Relaxed structures: Cmcm LaRh(010) on Fm-3m Cu(100)

5 cells of LaRh(010) on 13 of Cu(100), with [10-2] along [015]; the film is strained by +2.6% and −0.7% in the plane and −1.2% along its normal. The learned potential PET-MAD placed the film on the substrate, for up to three pairs of terminations. DFT then relaxed up to 6 Å on each side of the interface, with the rest of the substrate held and the rest of the film rigid, and the same atoms of each slab alone.

The interface (91 Cu, 20 La and 20 Rh atoms), relaxed in r2SCAN+rVV10:
131
Lattice="-7.5718 -5.0479 0 5.0479 -7.5718 0 0 0 34.56" pbc="T T F"
Cu -2.524 -10.097 6.63
Cu 0 -10.097 6.63
Cu -5.048 -7.573 6.63
Cu -2.524 -7.573 6.63
Cu 0 -7.573 6.63
Cu 2.524 -7.573 6.63
Cu -5.048 -5.049 6.63
Cu -2.524 -5.049 6.63
Cu 0 -5.049 6.63
Cu 2.524 -5.049 6.63
Cu -2.524 -2.525 6.63
Cu 0 -2.525 6.63
Cu 0 -0.001 6.63
Cu -1.263 -11.359 8.348
Cu -3.787 -8.835 8.348
Cu -1.263 -8.835 8.348
Cu 1.261 -8.835 8.348
Cu -6.31 -6.311 8.348
Cu -3.787 -6.311 8.348
Cu -1.263 -6.311 8.348
Cu 1.261 -6.311 8.348
Cu 3.785 -6.311 8.348
Cu -3.787 -3.787 8.348
Cu -1.263 -3.787 8.348
Cu 1.261 -3.787 8.348
Cu -1.263 -1.263 8.348
Cu -2.523 -10.095 10.126
Cu 0.001 -10.095 10.126
Cu -5.047 -7.571 10.126
Cu -2.523 -7.571 10.126
Cu 0.001 -7.571 10.126
Cu 2.525 -7.571 10.126
Cu -7.571 -5.047 10.126
Cu -5.047 -5.047 10.126
Cu -2.523 -5.047 10.126
Cu 0.001 -5.047 10.126
Cu 2.525 -5.047 10.126
Cu -2.523 -2.523 10.126
Cu 0.001 -2.523 10.126
Cu -1.262 -11.358 11.879
Cu -3.786 -8.834 11.879
Cu -1.262 -8.834 11.879
Cu 1.262 -8.834 11.879
Cu -6.31 -6.31 11.879
Cu -3.786 -6.31 11.879
Cu -1.262 -6.31 11.879
Cu 1.262 -6.31 11.879
Cu 3.786 -6.31 11.879
Cu -3.786 -3.786 11.879
Cu -1.262 -3.786 11.879
Cu 1.262 -3.786 11.879
Cu -1.262 -1.262 11.879
Cu -5.067 -7.571 13.641
Cu -2.506 -7.584 13.643
Cu -5.068 -5.038 13.645
Cu -2.503 -5.048 13.642
Cu -2.533 -10.109 13.66
Cu 0.004 -10.084 13.659
Cu 0.016 -7.588 13.66
Cu 2.525 -7.572 13.678
Cu 5.031 -7.557 13.662
Cu 0.006 -5.059 13.655
Cu 2.52 -5.073 13.666
Cu -2.519 -2.499 13.663
Cu -0.004 -2.51 13.654
Cu -3.783 -6.312 15.338
Cu -1.257 -11.329 15.447
Cu -1.279 -8.865 15.444
Cu -3.787 -8.825 15.382
Cu -1.218 -6.365 15.411
Cu -6.356 -6.259 15.415
Cu -3.789 -3.793 15.375
Cu 1.251 -3.817 15.395
Cu -1.246 -3.747 15.392
Cu 1.302 -8.817 15.455
Cu 1.229 -6.333 15.496
Cu 3.749 -6.335 15.464
Cu -1.229 -1.24 15.507
Cu -2.523 -5.088 16.946
Cu -5.039 -7.522 16.961
Cu 0.13 -10.159 17.15
Cu -2.668 -10.03 17.156
Cu -0.066 -7.708 17.242
Cu -0.087 -5 17.236
Cu 2.444 -5.034 17.217
Cu -2.454 -2.551 17.224
Cu 0.092 -2.571 17.25
Cu -2.449 -12.49 17.28
Cu 2.519 -7.575 17.331
Cu -2.52 -7.528 17.303
Cu -5.042 -5.084 17.268
Rh 1.351 -9.193 19.389
Rh 3.644 -5.992 19.389
La -1.28 -10.136 19.596
La -4.723 -8.149 19.593
La 0.763 -6.464 19.638
La -2.914 -4.56 19.588
La -0.856 -1.157 19.646
Rh -0.036 -3.815 19.709
Rh -5.651 -5.389 19.806
Rh -2.02 -7.323 19.883
Rh 2.48 -7.602 21.91
Rh -4.562 -3.527 21.933
Rh -3.092 -9.19 21.951
Rh -1.059 -5.54 22.007
Rh 0.986 -2.093 21.996
La -2.31 -11.912 22.564
La -0.288 -8.354 22.566
La -3.829 -6.347 22.591
La 1.733 -4.824 22.614
La -1.815 -2.818 22.61
La -3.067 -9.124 25.062
La 2.486 -7.61 25.062
La -1.047 -5.591 25.062
La -4.581 -3.572 25.062
La 0.972 -2.058 25.062
Rh -2.308 -11.902 25.589
Rh -0.288 -8.368 25.589
Rh -3.822 -6.349 25.589
Rh 1.731 -4.835 25.589
Rh -1.803 -2.816 25.589
Rh -1.293 -10.141 27.57
Rh -4.827 -8.121 27.57
Rh 0.726 -6.607 27.57
Rh -2.808 -4.588 27.57
Rh -0.788 -1.055 27.57
La 1.481 -9.38 28.146
La -2.053 -7.361 28.146
La 3.5 -5.847 28.146
La -5.587 -5.342 28.146
La -0.034 -3.828 28.146

The strained slab of Cmcm LaRh(010) alone (20 La and 20 Rh atoms), relaxed in r2SCAN+rVV10:
40
Lattice="-7.5718 -5.0479 0 5.0479 -7.5718 0 0 0 22.4" pbc="T T F"
La -1.292 -10.131 6.751
La -4.875 -8.065 6.767
La 0.702 -6.626 6.787
La -2.789 -4.625 6.767
La -0.796 -1.006 6.789
Rh 1.294 -9.259 7.403
Rh -2.157 -7.317 7.44
Rh 3.686 -5.969 7.411
Rh -5.473 -5.389 7.437
Rh -0.034 -3.837 7.388
Rh -3.093 -9.141 9.335
Rh -4.554 -3.554 9.338
Rh 0.95 -2.067 9.346
Rh 2.48 -7.612 9.352
Rh -1.035 -5.585 9.352
La -2.283 -11.913 9.947
La -0.321 -8.358 9.95
La -3.826 -6.35 9.949
La 1.741 -4.845 9.934
La -1.819 -2.808 9.933
La -3.071 -9.125 12.425
La 2.482 -7.611 12.425
La -1.051 -5.592 12.425
La -4.585 -3.573 12.425
La 0.968 -2.058 12.425
Rh -2.312 -11.903 12.951
Rh -0.292 -8.369 12.951
Rh -3.826 -6.35 12.951
Rh 1.727 -4.836 12.951
Rh -1.807 -2.817 12.951
Rh -1.297 -10.142 14.932
Rh -4.831 -8.122 14.932
Rh 0.722 -6.608 14.932
Rh -2.812 -4.589 14.932
Rh -0.792 -1.055 14.932
La 1.477 -9.381 15.509
La -2.057 -7.362 15.509
La 3.496 -5.847 15.509
La -5.59 -5.343 15.509
La -0.038 -3.828 15.509
